Relaxed structures from a DFT study of an O vacancy near the interface of SiO2 on the polar faces of Al0.25Ga0.75N

They can include metastable forms and reference structures, such as a clean host or a free molecule. Learned potentials proposed many of the starting structures, and made any amorphous part.

A reaction's end (Al20Ga59H8N75O72Si33), relaxed in r2SCAN:
267
Lattice="11.4786 0 0 -0.4415 11.4701 0 0.8757 -0.6175 24.9292" pbc="T T T"
N 8.483 7.174 0.505
N 2.286 8.837 0.457
N 4.612 11.058 0.593
N 9.391 4.152 0.693
N 3.282 5.714 0.729
N 0.147 6.443 0.713
N 5.411 7.928 0.694
N 6.229 4.89 0.755
N 1.865 0.41 0.873
N 10.362 1.129 0.938
N 7.213 1.899 0.877
N 1.02 3.39 0.858
N 10.743 9.561 0.855
N 7.773 10.322 0.85
N 4.118 2.693 0.961
Ga 10.281 7.71 1.246
Ga 4.082 9.295 1.224
Ga 3.73 0.843 1.316
Ga 11.142 4.696 1.35
Ga 8.019 5.402 1.264
Ga 1.908 7.028 1.278
Ga 7.207 8.513 1.318
Al 1.039 10.063 1.297
Ga 6.78 0.08 1.361
Ga 9.001 2.388 1.417
Ga 2.772 3.971 1.437
Al 5.007 6.17 1.385
Al 9.474 10.852 1.447
Al 0.581 1.652 1.47
Ga 5.896 3.165 1.508
N 10.263 7.721 3.225
N 4.092 9.222 3.227
N 1.087 9.983 3.215
N 6.761 0.083 3.312
N 3.709 0.851 3.291
N 0.613 1.642 3.333
N 11.158 4.687 3.296
N 8.023 5.446 3.25
N 4.992 6.216 3.285
N 1.96 7.011 3.265
N 7.146 8.482 3.266
N 9.433 10.794 3.319
N 8.962 2.402 3.36
N 5.895 3.203 3.42
N 2.792 3.995 3.37
Ga 1.935 0.329 3.896
Ga 10.312 1.121 3.943
Ga 9.38 4.208 3.935
Al 6.306 4.975 3.926
Al 3.249 5.745 3.919
Ga 0.151 6.479 3.885
Ga 8.502 7.22 3.9
Al 5.409 7.986 3.874
Al 2.368 8.758 3.892
Ga 10.767 9.502 3.881
Ga 7.653 10.271 3.926
Ga 4.555 11.017 3.921
Ga 7.197 1.871 3.976
Ga 4.105 2.65 3.953
Ga 1.018 3.431 3.963
N 1.92 0.343 5.845
N 6.311 4.975 5.819
N 3.218 5.75 5.823
N 5.398 8.024 5.787
N 2.389 8.735 5.82
N 10.756 9.516 5.832
N 10.305 1.111 5.878
N 7.176 1.835 5.912
N 4.095 2.644 5.892
N 0.98 3.437 5.896
N 9.43 4.213 5.882
N 0.172 6.449 5.859
N 8.51 7.243 5.852
N 7.617 10.304 5.883
N 4.575 11.002 5.885
Al 1.913 6.978 6.433
Al 6.744 0.074 6.471
Ga 3.686 0.838 6.497
Ga 0.593 1.619 6.504
Ga 8.969 2.396 6.466
Ga 5.876 3.189 6.486
Ga 2.766 3.953 6.475
Al 11.173 4.694 6.466
Ga 8.065 5.462 6.523
Ga 4.996 6.243 6.514
Ga 10.288 7.74 6.467
Ga 7.162 8.5 6.501
Al 4.125 9.251 6.463
Ga 1.044 10.029 6.467
Ga 9.418 10.789 6.48
N 11.181 4.664 8.349
N 1.916 6.954 8.334
N 6.733 0.075 8.354
N 8.957 2.389 8.384
N 5.841 3.231 8.432
N 2.796 3.909 8.414
N 10.261 7.769 8.413
N 4.161 9.225 8.38
N 1.054 10.09 8.431
N 9.424 10.79 8.434
N 3.658 0.88 8.459
N 0.614 1.571 8.458
N 8.022 5.445 8.473
N 5.046 6.237 8.511
N 7.118 8.47 8.464
Ga 2.363 8.751 8.93
Ga 10.27 1.139 9.05
Ga 7.167 1.883 8.969
Al 4.109 2.674 8.97
Ga 9.407 4.175 9.02
Ga 0.104 6.462 8.953
Ga 7.627 10.271 8.997
Ga 4.55 11.031 9.047
Al 1.936 0.364 9.067
Ga 1.021 3.384 9.069
Al 6.313 4.941 9.146
Ga 3.261 5.678 9.051
Ga 8.499 7.237 9.121
Ga 10.769 9.53 9.076
Al 5.408 7.998 9.159
N 4.092 2.724 10.812
N 7.176 1.845 10.863
N 9.445 4.129 10.92
N 0.137 6.492 10.876
N 2.337 8.677 10.863
N 7.665 10.268 10.917
N 1.968 0.382 11.009
N 10.216 1.188 11.016
N 0.988 3.285 11.02
N 3.193 5.713 11.042
N 6.325 4.92 11.107
N 8.52 7.245 11.059
N 5.328 8.066 11.149
N 10.811 9.581 11.078
N 4.524 11.001 11.063
Al 1.859 6.943 11.209
Ga 9.407 10.83 11.441
Ga 3.79 0.991 11.499
Ga 11.204 4.673 11.523
Ga 6.789 0.098 11.557
Al 0.531 1.522 11.628
Al 8.824 2.461 11.594
Ga 5.863 3.058 11.615
Ga 1.161 10.047 11.602
Ga 2.751 3.879 11.684
Ga 8.169 5.394 11.702
Ga 7.2 8.528 11.704
Al 3.921 9.308 11.665
Ga 4.981 6.199 11.805
Ga 10.304 7.731 11.766
H 8.109 3.013 12.92
O 5.125 1.975 13.068
O 2.634 9.72 13.111
O 11.798 0.789 13.225
H 2.808 3.778 13.203
O 7.239 0.089 13.301
O 11.499 5.127 13.262
H 10.563 7.875 13.274
O 8.836 5.478 13.38
O 7.458 8.941 13.468
H 9.531 1.806 13.601
O 5.049 6.063 13.635
Si 7.564 10.407 14.118
O 9.204 10.863 14.07
Si 10.479 0.832 14.168
Si 10.193 5.213 14.193
Si 5.237 2.309 14.668
O 3.39 7.758 14.656
Si 3.021 9.318 14.685
O 6.373 3.483 14.809
O 4.355 10.198 14.851
O 10.168 3.807 15.025
Si 4.225 6.397 14.978
O 3.755 2.74 15.162
O 3.07 5.283 15.259
O 10.288 6.402 15.316
O 5.676 1.077 15.61
O 10.886 1.362 15.644
O 6.866 10.448 15.591
O 1.194 3.348 15.683
Si 2.741 3.805 15.831
O 1.926 9.552 15.846
O 7.852 5.57 15.918
Si 5.351 10.962 15.871
Si 11.134 2.95 15.994
Si 7.156 4.087 16.096
O 5.131 6.604 16.349
Si 9.059 6.623 16.328
O 8.743 8.23 16.476
O 8.161 2.987 16.724
O 10.975 9.676 16.657
O 5.989 4.296 17.206
Si 1.012 9.404 17.19
Si 9.524 9.379 17.333
O 4.818 10.582 17.344
O 3.021 3.824 17.402
O 10.637 3.17 17.533
O 8.641 10.722 17.586
Si 5.634 5.796 17.698
O 9.517 6.188 17.818
O 1.099 7.944 17.936
Si 9.098 2.979 18.058
O 1.481 10.545 18.263
O 6.958 6.316 18.528
O 4.415 5.679 18.743
O 8.961 1.576 18.827
Si 3.164 4.641 18.767
O 9.902 8.903 18.841
Si 5.378 -0.437 18.897
Si 8.503 0.035 18.907
O 1.855 5.561 19.005
Si 8.453 5.778 18.966
O 6.921 -0.047 19.083
O 4.509 0.917 19.132
O 8.576 4.156 19.062
Si 1.404 7.084 19.305
Si 1.707 -0.354 19.781
O 3.424 3.457 19.824
O 4.478 9.754 19.806
O 2.109 1.203 19.967
O 2.623 7.846 20.041
Si 3.596 1.876 20.09
Si 9.966 9.838 20.176
O 8.665 10.779 20.228
O 11.209 10.865 20.186
O 8.926 6.468 20.341
O 11.597 6.904 20.3
Si 3.296 9.139 20.741
O 2.178 10.307 20.84
Si 10.206 7.129 21.088
O 10.04 8.725 21.326
O 4.335 1.901 21.522
O 5.794 -0.253 22.085
O 3.658 8.684 22.266
Si 5.246 1.156 22.605
O 10.131 6.473 22.601
O 5.345 4.18 23.242
O 1.564 7.308 23.239
O 6.156 8.634 23.164
O 11.48 4.268 23.292
O 2.748 4.701 23.349
O 6.443 1.932 23.385
O 10.192 1.91 23.388
O 8.777 4.101 23.386
O 7.402 6.252 23.406
O 1.545 0.879 23.501
O 4.679 6.605 23.544
Ga 6.014 10.371 23.53
O 8.201 -0.563 23.571
O 8.734 8.329 23.577
Si 2.696 8.383 23.561
O 10.336 10.348 23.624
O 4.128 0.637 23.742
Ga 7.015 3.714 23.737
Ga 1.184 5.572 23.687
Si 8.959 6.745 23.695
O 1.986 9.859 23.68
Si 10.204 3.456 23.804
Si 6.15 7.233 23.845
Ga 11.278 0.591 23.888
Si 4.199 5.072 23.855
Si 2.709 -0.06 24.041
Si 8.862 9.857 24.007
H 8.051 1.253 24.781
H 1.925 2.76 24.761
H 11.566 9.037 24.763
H 5.087 2.121 24.876

A reaction's end (Al20Ga59H6N75O72Si33), relaxed in r2SCAN:
265
Lattice="11.4786 0 0 -0.4415 11.4701 0 0.8757 -0.6175 24.9292" pbc="T T T"
N 2.301 8.83 0.448
N 8.498 7.165 0.492
N 4.627 11.055 0.589
N 9.408 4.146 0.689
N 3.298 5.707 0.729
N 0.163 6.437 0.712
N 5.425 7.923 0.692
N 6.244 4.884 0.751
N 10.759 9.556 0.848
N 7.79 10.316 0.846
N 1.885 0.407 0.866
N 10.378 1.123 0.932
N 7.23 1.895 0.87
N 1.038 3.386 0.853
N 4.139 2.687 0.956
Ga 10.296 7.704 1.237
Ga 4.098 9.292 1.22
Ga 3.749 0.84 1.315
Ga 11.159 4.691 1.345
Ga 8.035 5.396 1.259
Ga 1.924 7.024 1.274
Ga 7.225 8.506 1.31
Al 1.057 10.058 1.285
Ga 6.797 0.076 1.354
Ga 9.018 2.383 1.411
Ga 2.791 3.964 1.434
Al 5.024 6.164 1.383
Al 9.49 10.846 1.442
Al 0.598 1.647 1.461
Ga 5.916 3.161 1.505
N 8.043 5.444 3.248
N 10.282 7.717 3.217
N 4.115 9.222 3.225
N 1.11 9.98 3.202
N 6.783 0.084 3.305
N 3.735 0.85 3.289
N 0.635 1.64 3.324
N 11.178 4.685 3.291
N 5.016 6.213 3.284
N 1.98 7.01 3.261
N 7.169 8.479 3.261
N 9.453 10.791 3.315
N 8.983 2.4 3.354
N 5.919 3.201 3.417
N 2.816 3.992 3.367
Ga 1.958 0.324 3.881
Ga 10.333 1.12 3.936
Ga 9.4 4.205 3.931
Al 6.329 4.971 3.929
Al 3.271 5.745 3.913
Ga 0.172 6.477 3.88
Ga 8.523 7.217 3.899
Al 5.433 7.984 3.869
Al 2.391 8.758 3.886
Ga 10.791 9.497 3.867
Ga 7.669 10.27 3.922
Ga 4.583 11.017 3.923
Ga 7.219 1.868 3.973
Ga 4.132 2.649 3.951
Ga 1.039 3.431 3.953
N 1.949 0.339 5.827
N 6.34 4.97 5.827
N 3.245 5.756 5.815
N 5.426 8.025 5.782
N 2.416 8.738 5.813
N 10.787 9.511 5.815
N 10.33 1.111 5.87
N 7.205 1.836 5.909
N 4.129 2.648 5.891
N 1.006 3.444 5.885
N 9.454 4.212 5.878
N 0.197 6.449 5.856
N 8.535 7.241 5.855
N 7.633 10.308 5.88
N 4.612 11.007 5.891
Al 1.939 6.983 6.425
Al 6.778 0.088 6.494
Ga 3.711 0.839 6.481
Ga 0.629 1.621 6.478
Ga 8.993 2.397 6.465
Ga 5.914 3.182 6.5
Ga 2.795 3.958 6.458
Al 11.193 4.695 6.462
Ga 8.095 5.458 6.53
Ga 5.024 6.245 6.506
Ga 10.316 7.743 6.463
Ga 7.187 8.504 6.5
Al 4.153 9.253 6.455
Ga 1.068 10.03 6.46
Ga 9.444 10.778 6.452
N 11.193 4.668 8.349
N 1.944 6.962 8.327
N 6.778 0.113 8.394
N 3.687 0.886 8.436
N 0.666 1.578 8.423
N 8.993 2.383 8.384
N 2.83 3.919 8.393
N 10.293 7.773 8.411
N 4.193 9.231 8.37
N 1.082 10.095 8.427
N 9.453 10.766 8.387
N 5.888 3.221 8.458
N 8.057 5.435 8.489
N 5.077 6.245 8.503
N 7.148 8.478 8.466
Al 4.135 2.674 8.945
Ga 0.133 6.465 8.945
Ga 2.395 8.761 8.924
Ga 10.321 1.101 8.98
Ga 1.05 3.396 9.034
Ga 3.29 5.686 9.034
Ga 7.674 10.28 9.005
Ga 4.574 11.044 9.03
Al 1.974 0.37 9.052
Ga 7.238 1.911 9.058
Ga 9.435 4.149 9.052
Al 6.335 4.948 9.141
Ga 8.532 7.239 9.107
Ga 10.792 9.54 9.082
Al 5.437 8.007 9.156
N 4.107 2.728 10.781
N 10.324 1.11 10.879
N 0.171 6.494 10.87
N 2.377 8.691 10.863
N 7.706 10.286 10.92
N 2.011 0.392 11.004
N 7.297 1.917 11.027
N 1.016 3.322 10.978
N 9.457 4.077 10.976
N 3.219 5.725 11.019
N 8.553 7.241 11.048
N 4.543 11.025 11.015
N 6.327 4.93 11.102
N 10.843 9.579 11.082
Al 1.893 6.957 11.191
N 5.357 8.079 11.152
Ga 6.803 0.104 11.514
Ga 3.822 1.005 11.525
Al 0.577 1.553 11.545
Ga 11.225 4.68 11.529
Ga 5.837 3.079 11.589
Ga 1.193 10.055 11.58
Ga 9.442 10.826 11.56
Al 9.081 2.337 11.683
Ga 2.771 3.895 11.653
Ga 8.172 5.404 11.653
Ga 10.348 7.744 11.743
Ga 7.234 8.538 11.687
Al 3.959 9.341 11.664
Ga 4.987 6.215 11.804
O 5.046 1.964 13.036
O 2.689 9.771 13.115
O 11.707 1.064 13.177
H 2.814 3.792 13.172
O 6.905 -0.067 13.29
O 11.385 5.179 13.266
H 10.542 7.862 13.258
O 8.676 5.259 13.378
O 7.542 8.925 13.456
O 4.974 6.019 13.631
O 9.058 11.1 13.636
Si 10.193 1.249 13.787
Si 7.503 10.428 14.019
Si 10.071 5.285 14.179
Si 5.179 2.262 14.646
O 3.247 7.687 14.588
Si 3.008 9.275 14.683
O 6.371 3.398 14.751
O 4.415 10.007 14.927
Si 4.112 6.352 14.953
O 3.71 2.715 15.151
O 10.113 4.036 15.195
O 2.968 5.226 15.244
O 10.067 6.589 15.17
O 10.476 1.525 15.376
O 5.586 1.006 15.566
O 1.111 3.221 15.64
O 6.945 10.502 15.55
Si 2.645 3.739 15.809
O 1.894 9.541 15.827
O 7.723 5.602 15.881
Si 5.389 10.908 15.855
Si 11.016 2.957 15.958
Si 7.093 4.084 16.048
O 5.012 6.601 16.322
Si 8.915 6.685 16.284
O 8.61 8.281 16.529
O 10.916 9.649 16.65
O 8.102 3.02 16.729
O 5.88 4.278 17.11
Si 0.965 9.385 17.166
O 2.901 3.77 17.384
Si 9.465 9.399 17.355
O 4.919 10.553 17.352
O 10.596 3.047 17.533
Si 5.553 5.772 17.646
O 8.611 10.754 17.637
O 9.439 6.184 17.735
O 1.067 7.921 17.907
Si 9.046 2.968 18.058
O 1.435 10.522 18.245
O 6.886 6.272 18.479
Si 3.097 4.596 18.738
O 4.346 5.634 18.7
O 8.862 1.598 18.87
Si 8.402 5.781 18.915
O 9.869 8.914 18.853
Si 4.935 10.999 18.906
Si 8.469 0.045 18.968
O 1.797 5.527 18.989
O 4.479 0.873 19.1
O 8.564 4.169 19.052
O 6.898 -0.071 19.191
Si 1.364 7.058 19.277
Si 1.69 -0.382 19.77
O 3.397 3.422 19.794
O 4.452 9.71 19.785
O 2.1 1.17 19.969
O 2.59 7.806 20.017
Si 3.587 1.843 20.068
Si 9.95 9.84 20.193
O 11.198 10.856 20.198
O 8.877 6.498 20.279
O 11.552 6.892 20.264
O 8.665 10.798 20.276
Si 3.271 9.095 20.718
O 2.159 10.265 20.82
Si 10.163 7.121 21.052
O 10.021 8.713 21.328
O 4.357 1.884 21.485
O 5.787 -0.272 22.085
O 3.65 8.642 22.239
Si 5.256 1.151 22.587
O 10.092 6.445 22.555
O 5.349 4.163 23.245
O 1.555 7.308 23.245
O 6.152 8.627 23.163
O 11.483 4.274 23.286
O 2.757 4.694 23.35
O 6.46 1.923 23.362
O 10.208 1.907 23.383
O 8.785 4.094 23.386
O 7.4 6.241 23.402
O 1.554 0.872 23.497
O 4.687 6.594 23.544
Ga 6.024 10.366 23.527
O 8.211 -0.573 23.567
O 8.738 8.317 23.578
Si 2.705 8.373 23.55
O 10.346 10.338 23.616
O 4.135 0.659 23.732
Ga 7.024 3.703 23.731
Ga 1.195 5.567 23.686
Si 8.958 6.73 23.681
O 2.019 9.859 23.669
Si 10.216 3.452 23.8
Si 6.154 7.226 23.844
Ga 11.289 0.582 23.88
Si 4.208 5.062 23.856
Si 2.727 -0.059 24.034
Si 8.873 9.847 24.001
H 8.069 1.25 24.773
H 1.944 2.759 24.756
H 11.579 9.031 24.755
H 5.103 2.111 24.871

A reaction's end (Al20Ga59H8N75O72Si33), relaxed in HSE06:
267
Lattice="11.4786 0 0 -0.4415 11.4701 0 0.8757 -0.6175 24.9292" pbc="T T T"
N 8.5 7.172 0.497
N 2.309 8.832 0.45
N 4.629 11.06 0.595
N 9.411 4.152 0.69
N 6.247 4.886 0.75
N 3.302 5.71 0.727
N 0.169 6.439 0.714
N 5.428 7.928 0.696
N 10.764 9.558 0.849
N 1.891 0.41 0.871
N 10.379 1.13 0.936
N 7.232 1.9 0.875
N 1.043 3.387 0.856
N 7.789 10.319 0.858
N 4.143 2.687 0.957
Ga 10.302 7.706 1.237
Ga 4.1 9.296 1.22
Ga 3.753 0.843 1.32
Ga 11.163 4.692 1.344
Ga 8.036 5.401 1.255
Ga 1.929 7.027 1.271
Ga 7.226 8.507 1.312
Al 1.063 10.059 1.28
Ga 6.798 0.081 1.356
Ga 9.02 2.389 1.411
Ga 2.797 3.966 1.43
Al 5.027 6.167 1.38
Al 9.496 10.85 1.439
Al 0.601 1.649 1.461
Ga 5.917 3.166 1.505
N 8.045 5.444 3.242
N 10.284 7.714 3.215
N 4.117 9.222 3.22
N 1.114 9.977 3.198
N 6.784 0.084 3.304
N 3.738 0.85 3.29
N 0.638 1.64 3.323
N 11.18 4.685 3.288
N 5.018 6.212 3.28
N 1.982 7.008 3.257
N 7.17 8.478 3.259
N 9.456 10.789 3.31
N 8.985 2.401 3.352
N 5.92 3.201 3.416
N 2.819 3.992 3.363
Ga 1.961 0.322 3.873
Ga 10.335 1.119 3.925
Ga 4.134 2.651 3.947
Ga 1.041 3.433 3.946
Ga 9.402 4.205 3.926
Al 6.332 4.971 3.923
Al 3.273 5.744 3.908
Ga 0.175 6.475 3.875
Ga 8.524 7.215 3.894
Al 5.433 7.983 3.862
Al 2.395 8.753 3.88
Ga 10.794 9.495 3.855
Ga 7.67 10.269 3.911
Ga 4.585 11.015 3.917
Ga 7.221 1.868 3.968
N 1.952 0.334 5.817
N 6.342 4.966 5.819
N 3.246 5.75 5.81
N 0.198 6.443 5.849
N 8.536 7.236 5.848
N 5.427 8.019 5.771
N 2.416 8.731 5.806
N 10.788 9.505 5.801
N 10.332 1.107 5.859
N 7.206 1.833 5.902
N 4.129 2.644 5.885
N 1.007 3.44 5.877
N 9.455 4.208 5.87
N 7.635 10.303 5.866
N 4.611 11.002 5.881
Al 1.94 6.975 6.417
Al 4.155 9.247 6.44
Ga 1.068 10.025 6.442
Ga 9.444 10.773 6.435
Al 6.779 0.081 6.478
Ga 3.713 0.835 6.47
Ga 0.63 1.617 6.463
Ga 8.996 2.393 6.453
Ga 5.913 3.179 6.488
Ga 2.795 3.952 6.45
Al 11.193 4.688 6.456
Ga 8.097 5.452 6.523
Ga 5.026 6.241 6.493
Ga 10.317 7.737 6.45
Ga 7.186 8.5 6.484
N 11.19 4.655 8.343
N 1.943 6.952 8.321
N 6.776 0.101 8.373
N 3.689 0.876 8.425
N 0.667 1.573 8.404
N 8.996 2.377 8.369
N 5.888 3.215 8.442
N 2.829 3.91 8.385
N 10.293 7.764 8.395
N 7.145 8.472 8.445
N 4.192 9.222 8.353
N 1.079 10.084 8.405
N 9.453 10.755 8.368
N 8.059 5.426 8.481
N 5.078 6.237 8.485
Al 4.138 2.667 8.931
Ga 0.128 6.453 8.93
Ga 2.395 8.755 8.9
Al 1.969 0.358 9.022
Ga 10.323 1.09 8.956
Ga 7.239 1.899 9.03
Ga 1.049 3.385 9.026
Ga 9.433 4.136 9.05
Ga 3.295 5.676 9.018
Ga 7.674 10.272 8.984
Ga 4.577 11.03 9.008
Al 6.334 4.941 9.13
Ga 8.528 7.237 9.082
Al 5.436 7.998 9.137
Ga 10.79 9.531 9.063
N 10.328 1.093 10.848
N 4.113 2.713 10.77
N 2.371 8.682 10.836
N 0.168 6.48 10.854
N 7.706 10.279 10.896
N 2.009 0.372 10.968
N 7.296 1.896 10.976
N 1.013 3.309 10.972
N 9.453 4.07 10.981
N 3.22 5.717 11
N 8.549 7.248 11.017
N 4.542 11.01 11.001
N 6.326 4.926 11.089
Al 1.891 6.947 11.149
N 5.353 8.07 11.126
N 10.84 9.568 11.06
Ga 6.807 0.096 11.484
Ga 3.805 0.983 11.452
Al 0.576 1.53 11.517
Ga 11.224 4.67 11.533
Ga 1.184 10.04 11.549
Ga 9.442 10.816 11.542
Ga 5.851 3.067 11.58
Ga 2.773 3.885 11.634
Ga 8.173 5.42 11.617
Al 3.951 9.321 11.645
Al 9.084 2.312 11.665
Ga 10.344 7.734 11.719
Ga 7.226 8.538 11.663
Ga 4.984 6.213 11.791
O 11.742 0.973 13.137
O 5.077 2.054 13.063
O 2.697 9.704 13.102
H 2.816 3.797 13.157
H 10.523 7.853 13.243
O 6.94 -0.008 13.264
H 7.704 2.819 13.269
H 7.873 3.553 13.287
O 11.367 5.203 13.262
O 8.672 5.391 13.357
O 7.491 8.949 13.429
O 4.968 6.083 13.623
O 9.069 11.072 13.618
Si 10.236 1.21 13.744
Si 7.495 10.449 13.994
Si 10.056 5.317 14.174
Si 5.11 2.301 14.679
O 3.265 7.699 14.693
Si 3.001 9.279 14.692
O 6.192 3.507 14.919
O 4.381 10.06 14.925
Si 4.128 6.35 14.97
O 10.048 4.007 15.117
O 3.607 2.659 15.159
O 2.987 5.21 15.2
O 10.063 6.57 15.221
O 10.508 1.521 15.329
O 6.926 10.527 15.52
O 5.574 1.036 15.558
O 1.063 3.291 15.647
Si 2.608 3.756 15.804
O 1.862 9.561 15.81
Si 5.377 10.941 15.842
Si 10.973 2.971 15.919
O 7.705 5.592 15.943
Si 7.034 4.1 16.168
Si 8.898 6.681 16.32
O 5.024 6.535 16.352
O 8.596 8.279 16.54
O 8.067 3 16.736
O 10.893 9.655 16.654
Si 0.946 9.398 17.156
O 5.919 4.281 17.322
O 4.933 10.58 17.345
O 2.9 3.831 17.371
Si 9.445 9.404 17.36
O 10.552 3.066 17.492
O 8.587 10.755 17.64
Si 5.542 5.795 17.734
O 9.419 6.205 17.774
O 1.055 7.94 17.906
Si 9.023 2.973 18.056
O 1.413 10.537 18.231
O 6.873 6.33 18.549
Si 3.074 4.621 18.746
O 4.308 5.681 18.756
Si 5.374 -0.455 18.9
O 8.863 1.605 18.873
Si 8.384 5.795 18.949
O 9.849 8.926 18.857
Si 8.46 0.055 18.971
O 8.539 4.178 19.045
O 1.766 5.538 18.996
O 4.474 0.885 19.093
O 6.891 -0.056 19.203
Si 1.351 7.076 19.274
Si 1.679 -0.377 19.757
O 3.374 3.424 19.777
O 4.442 9.726 19.774
O 2.097 1.17 19.963
O 2.586 7.815 20.003
Si 3.58 1.85 20.059
Si 9.939 9.852 20.191
O 11.19 10.86 20.192
O 8.881 6.486 20.314
O 11.547 6.923 20.271
O 8.661 10.815 20.277
Si 3.264 9.101 20.704
O 2.145 10.262 20.8
Si 10.161 7.138 21.064
O 10.003 8.728 21.329
O 4.351 1.892 21.475
O 5.79 -0.252 22.099
O 3.641 8.649 22.224
Si 5.247 1.167 22.585
O 10.098 6.473 22.571
O 5.367 4.206 23.23
O 6.144 8.638 23.177
O 11.483 4.289 23.292
O 1.571 7.31 23.257
O 6.438 1.948 23.363
O 10.22 1.921 23.387
O 8.79 4.103 23.394
O 2.769 4.701 23.353
O 7.402 6.255 23.407
O 1.554 0.866 23.515
Ga 6.027 10.378 23.532
O 8.212 -0.566 23.589
O 4.682 6.616 23.556
O 8.725 8.327 23.591
Si 2.719 8.373 23.55
O 10.342 10.342 23.645
O 4.129 0.673 23.729
Ga 7.027 3.718 23.727
Ga 1.207 5.57 23.688
Si 8.957 6.743 23.69
O 2.038 9.861 23.68
Si 10.22 3.463 23.803
Ga 11.288 0.588 23.886
Si 4.217 5.079 23.855
Si 6.156 7.236 23.85
Si 2.732 -0.056 24.042
Si 8.87 9.852 24.02
H 8.071 1.252 24.781
H 1.947 2.751 24.762
H 11.584 9.038 24.759
H 5.112 2.103 24.873
